Relaxed point defects in Cu2HgSiSe4 (I-42m)

Each is one defect in a periodic cell, named by the atoms that it adds and removes. Nearby atoms may have rearranged, and its site needn't be the most stable one. Unless it was free, the lattice is the bulk crystal's, which may come from another functional.

One interstitial H atom (Cu12HHg6Se24Si6, charge +1), loosely relaxed in r2SCAN:
49
Lattice="2.8767 -8.6302 -5.4413 2.8767 8.6302 -5.4413 8.6302 -2.8767 5.4413" pbc="T T T"
Cu 5.678 -2.901 -8.219
Cu 5.68 2.916 -8.096
Cu 8.856 -0.395 -7.776
Se 4.412 -4.467 -6.901
Se 6.927 -1.336 -6.862
Se 4.447 1.271 -6.867
Si 5.776 -5.669 -5.521
Hg 8.648 -2.876 -5.424
Si 5.721 0.011 -5.426
Si 11.5 -0.009 -5.409
Hg 8.587 2.893 -5.375
Si 5.714 5.729 -5.436
Se 4.242 -6.887 -4.199
Se 6.989 -4.457 -3.997
Se 4.446 -1.26 -3.991
Se 10.211 -1.264 -3.975
Se 7.003 1.266 -3.979
Se 4.443 4.476 -3.99
Se 12.678 -4.486 -3.948
H 5.271 -7.718 -3.404
Cu 8.569 -5.746 -2.75
Cu 2.848 0.026 -2.764
Cu 5.709 -2.868 -2.724
Cu 11.445 -2.857 -2.659
Cu 8.609 0.001 -2.713
Cu 5.733 2.871 -2.713
Cu 11.465 2.883 -2.7
Cu 8.613 5.76 -2.718
Se 1.615 -1.614 -1.474
Se 7.321 -1.61 -1.458
Se 4.115 1.604 -1.455
Se 7.327 4.149 -1.45
Se 9.883 -9.899 -1.434
Se 7.342 -7.349 -1.398
Se 9.839 -4.162 -1.439
Se 4.13 -4.148 -1.428
Se 9.866 1.609 -1.429
Hg 11.319 5.505 -0.161
Hg 11.463 -5.715 0.018
Si 8.585 -2.873 -0.004
Hg 5.764 0.021 -0.026
Hg 11.461 -0.005 0.01
Si 8.574 2.865 0
Se 4.161 -1.617 1.401
Se 9.855 -1.597 1.445
Se 7.299 1.612 1.45
Se 9.874 -7.338 1.463
Se 7.331 -4.143 1.456
Cu 8.576 0.005 2.697

One interstitial H atom (Cu12HHg6Se24Si6, charge -1), loosely relaxed in r2SCAN:
49
Lattice="2.8767 -8.6302 -5.4413 2.8767 8.6302 -5.4413 8.6302 -2.8767 5.4413" pbc="T T T"
Hg 5.796 0.038 -10.604
Cu 5.823 -2.805 -8.162
Cu 5.697 2.933 -8.059
Cu 8.683 -0.01 -8.05
Se 4.461 -4.363 -6.962
Se 7.086 -1.282 -6.811
Se 4.457 1.266 -6.846
Si 5.377 -6.143 -5.765
Si 5.773 -0.007 -5.44
Hg 2.89 2.916 -5.392
Hg 8.541 -3.049 -5.233
Se 6.869 -4.635 -4.1
Se 12.753 -4.502 -3.967
Se 4.509 -1.295 -4.011
Se 10.235 -1.278 -4.021
Se 7.058 1.303 -4.023
Se 4.518 4.531 -3.996
Se 4.484 -6.996 -3.76
Cu 8.563 -5.678 -2.809
Cu 5.807 -2.954 -2.795
Cu 2.935 0.006 -2.758
Cu 11.493 -2.868 -2.712
Cu 8.642 0.014 -2.745
Cu 5.858 2.959 -2.739
Se 4.286 1.604 -1.552
Se 9.889 -4.161 -1.451
Se 7.369 -1.625 -1.485
Se 10 -9.865 -1.376
Se 7.431 -7.339 -1.422
Se 4.157 -4.099 -1.416
Se 1.61 -1.522 -1.388
Se 9.919 1.617 -1.446
Se 7.417 4.232 -1.438
H 1.597 1.561 -1.088
Hg 5.771 -0.006 -0.067
Si 8.671 -8.627 0.019
Hg 11.504 -5.756 -0.005
Hg 5.799 -5.731 -0.03
Si 8.648 -2.859 -0.02
Si 2.902 -2.81 0.01
Si 8.626 2.889 -0.028
Se 7.368 -4.102 1.443
Se 9.905 -1.588 1.441
Se 7.317 1.642 1.393
Se 9.896 -7.319 1.492
Se 4.188 -1.554 1.471
Cu 8.631 0.091 2.677
Cu 8.643 -5.674 2.77
Cu 5.835 -2.783 2.756
